Relaxed surfaces of MgV2O6 (C2/m)

Miller indices refer to the conventional cell with roughly a = 9.2 Å, b = 3.5 Å, c = 6.7 Å, beta = 111.8°. A slab's termination, or an adsorbate's site, needn't be the most stable one. Unless it was free, the lattice is the bulk crystal's, which may come from another functional.

A (20-1) slab (3 Mg, 18 O and 6 V atoms), relaxed in r2SCAN+rVV10:
27
Lattice="3.4541 0 0 1.7271 6.4589 0 0 0 29.0863" pbc="T T F"
O 3.454 4.09 7.311
V 3.454 3.91 8.871
O 3.454 2.224 9.229
O 1.727 4.462 9.312
Mg 1.727 1.506 10.192
O 3.454 0.388 10.938
O 3.454 4.791 10.926
V 1.727 5.21 11.324
O 1.727 2.794 11.69
O 1.727 5.138 12.997
V 1.727 2.647 13.351
O 1.727 1.013 13.678
O 3.454 3.093 13.753
Mg 0 0 14.543
O 1.727 3.366 15.334
O 3.454 5.446 15.408
V 3.454 3.812 15.736
O 3.454 1.321 16.089
O 3.454 3.665 17.396
V 3.454 1.249 17.762
O 1.727 6.071 18.148
O 1.727 1.668 18.16
Mg 3.454 4.953 18.895
O 3.454 1.997 19.775
O 1.727 4.235 19.857
V 1.727 2.549 20.215
O 1.727 2.369 21.775

A (111) slab (5 Mg, 30 O and 10 V atoms), relaxed in r2SCAN+rVV10 with the first 13 atoms held:
45
Lattice="4.9353 0 0 -1.2412 7.4106 0 0 0 26.632" pbc="T T F"
O 0.872 3.708 11.311
O 2.026 6.157 11.262
O 1.613 1.89 12.641
O 3.457 3.957 12.644
O -0.782 6.851 12.69
V 0.036 3.311 12.891
Mg 2.485 5.598 13.316
V 1.241 0.474 13.741
O 0.818 4.345 13.942
O 4.599 1.895 13.991
O 1.514 7.24 13.988
O 0.404 0.078 15.321
O 2.944 5.039 15.37
O 3.56 5.54 6.873
O 2.429 0.17 6.961
O 2.54 2.983 7.261
V 2.49 6.773 7.586
Mg 1.241 1.661 8.041
V 3.43 4.082 8.064
O -0.009 3.382 8.256
O 4.616 0.449 8.538
O 1.903 5.515 8.629
O 2.744 3.681 9.844
O 1.69 1.223 10.017
O -0.306 5.749 10.01
V 1.201 5.119 10.263
Mg 0.011 0.011 10.642
V 2.466 2.325 11.018
O 3.977 1.676 11.273
O 2.235 2.109 15.359
V 3.746 1.46 15.614
Mg 1.266 3.775 15.989
V 3.77 6.077 16.369
O -0.413 2.563 16.615
O 0.341 5.447 16.622
O 3.468 0.104 16.788
O 3.068 5.681 18.003
O 1.596 3.337 18.094
O 1.285 0.404 18.376
Mg 0.036 2.125 18.591
V 1.541 7.114 18.568
V 2.481 4.424 19.046
O 3.672 0.803 19.371
O 3.783 3.615 19.671
O 1.411 5.656 19.759

A (001) slab (3 Mg, 18 O and 6 V atoms), relaxed in r2SCAN+rVV10:
27
Lattice="3.4541 0 0 -1.7271 4.6232 0 0 0 32.2163" pbc="T T F"
O 1.727 2.885 7.148
V 0 2.638 7.796
O 0 1.082 8.265
O 0 3.539 9.204
Mg 1.727 4.606 9.954
O 1.727 1.121 10.657
O 1.727 3.575 11.69
V 1.727 1.961 12.097
O 0 1.716 12.657
O 1.727 0.281 13.418
V 0 0.037 13.977
O 1.727 3.043 14.37
O 0 0.871 15.422
Mg 1.727 2.008 16.108
O 0 3.145 16.794
O 1.727 0.973 17.846
V 0 3.979 18.24
O 1.727 3.735 18.798
O 0 2.3 19.559
V 1.727 2.055 20.119
O 1.727 0.441 20.527
O 1.727 2.895 21.559
Mg 0 4.033 22.263
O 0 0.476 23.012
O 0 2.934 23.951
V 0 1.378 24.42
O 1.727 1.131 25.068

A (11-2) slab (6 Mg, 36 O and 12 V atoms), relaxed in r2SCAN+rVV10 with the first 22 atoms held:
54
Lattice="4.9353 0 0 0.0678 8.28 0 0 0 28.6373" pbc="T T F"
O 1.547 5.386 11.685
O 4.131 6.741 11.761
O 2.059 2.481 12.086
O 2.182 8.053 12.078
O 4.698 1.128 12.154
V 1.277 1.213 12.84
Mg 2.518 4.343 13.119
V 3.758 7.472 13.399
O 0.338 7.558 14.084
O 2.854 0.632 14.16
O 2.977 6.205 14.152
O 0.905 1.945 14.477
O 0.85 4.652 14.485
O 3.489 3.299 14.553
V 0.068 3.385 15.239
Mg 1.309 6.514 15.518
V 2.482 1.363 15.798
O 3.996 1.449 16.483
O 1.7 0.096 16.551
O 1.645 2.804 16.559
O 4.631 4.116 16.876
O 2.28 5.47 16.952
O 3.98 6.988 7.269
O 4.582 4.306 7.474
O 1.979 4.808 7.508
O 0.753 1.845 7.915
V 3.538 5.479 7.885
Mg 0.03 0.035 8.295
V 1.267 3.351 8.453
O 2.642 3.025 9.305
O 1.383 7.324 9.529
O 3.677 5.872 9.681
O 3.583 0.409 9.791
O 0.269 3.753 9.907
V 2.78 7.41 10.442
Mg 3.753 2.37 10.813
V 4.951 5.138 11.085
O 4.173 4.088 12.097
O 4.589 6.769 16.54
V 3.811 5.719 17.553
Mg 0.006 0.206 17.824
V 1.047 3.446 18.196
O 3.558 7.104 18.73
O 0.176 2.168 18.846
O 0.15 4.985 18.956
O 2.444 3.533 19.109
O 1.184 7.832 19.332
V 2.56 7.506 20.184
Mg 3.729 2.542 20.343
O 3.005 0.732 20.722
V 0.288 5.378 20.753
O 1.848 6.049 21.13
O 4.18 6.551 21.163
O 4.782 3.869 21.368

A (20-1) slab (12 Mg, 72 O and 24 V atoms), relaxed in r2SCAN+rVV10:
108
Lattice="6.9083 0 0 3.4541 12.9179 0 0 0 29.0863" pbc="T T F"
O 3.463 4.085 7.281
O 6.917 4.085 7.281
O 5.191 10.544 7.281
O 8.646 10.544 7.281
V 3.463 3.904 8.841
V 6.917 3.904 8.841
V 5.191 10.363 8.841
V 8.646 10.363 8.841
O 3.463 2.218 9.199
O 6.917 2.218 9.199
O 5.191 8.677 9.199
O 8.646 8.677 9.199
O 1.736 4.458 9.28
O 5.19 4.458 9.28
O 3.464 10.917 9.28
O 6.918 10.917 9.28
Mg 1.736 1.499 10.16
Mg 5.19 1.499 10.16
Mg 3.464 7.958 10.16
Mg 6.918 7.958 10.16
O 3.464 0.381 10.906
O 6.919 0.381 10.906
O 3.463 4.784 10.895
O 6.917 4.784 10.895
O 5.19 6.84 10.906
O 8.644 6.84 10.906
O 5.191 11.243 10.895
O 8.645 11.243 10.895
V 1.735 5.204 11.292
V 5.19 5.204 11.292
V 3.464 11.663 11.292
V 6.918 11.663 11.292
O 1.736 2.786 11.66
O 5.19 2.786 11.66
O 3.464 9.245 11.66
O 6.918 9.245 11.66
O 1.736 5.133 12.965
O 5.19 5.133 12.965
O 3.464 11.591 12.965
O 6.918 11.591 12.965
V 1.736 2.639 13.32
V 5.191 2.639 13.32
V 3.463 9.098 13.32
V 6.918 9.098 13.32
O 1.737 1.006 13.647
O 5.191 1.006 13.647
O 3.463 7.465 13.647
O 6.917 7.465 13.647
O 3.463 3.086 13.722
O 6.918 3.086 13.722
O 5.191 9.545 13.722
O 8.645 9.545 13.722
Mg 1.736 6.452 14.513
Mg 5.191 6.452 14.513
Mg 3.463 12.911 14.513
Mg 6.918 12.911 14.513
O 1.736 3.359 15.304
O 5.191 3.359 15.304
O 3.463 9.818 15.304
O 6.918 9.818 15.304
O 3.463 5.439 15.378
O 6.917 5.439 15.378
O 5.191 11.898 15.378
O 8.645 11.898 15.378
V 3.463 3.805 15.705
V 6.918 3.805 15.705
V 5.191 10.264 15.705
V 8.645 10.264 15.705
O 3.464 1.312 16.06
O 6.918 1.312 16.06
O 5.19 7.771 16.06
O 8.644 7.771 16.06
O 3.464 3.658 17.365
O 6.918 3.658 17.365
O 5.19 10.117 17.365
O 8.645 10.117 17.365
V 3.464 1.241 17.733
V 6.918 1.241 17.733
V 5.19 7.7 17.733
V 8.644 7.7 17.733
O 1.737 1.661 18.13
O 5.191 1.661 18.13
O 1.735 6.063 18.12
O 5.19 6.063 18.12
O 3.463 8.12 18.13
O 6.917 8.12 18.13
O 3.464 12.522 18.12
O 6.919 12.522 18.12
Mg 3.464 4.945 18.866
Mg 6.918 4.945 18.866
Mg 5.19 11.404 18.866
Mg 8.644 11.404 18.866
O 3.464 1.987 19.745
O 6.918 1.987 19.745
O 5.19 8.446 19.745
O 8.644 8.446 19.745
O 1.737 4.227 19.827
O 5.191 4.227 19.827
O 3.463 10.686 19.827
O 6.917 10.686 19.827
V 1.737 2.541 20.184
V 5.191 2.541 20.184
V 3.463 9 20.184
V 6.917 9 20.184
O 1.737 2.36 21.744
O 5.191 2.36 21.744
O 3.463 8.819 21.744
O 6.917 8.819 21.744
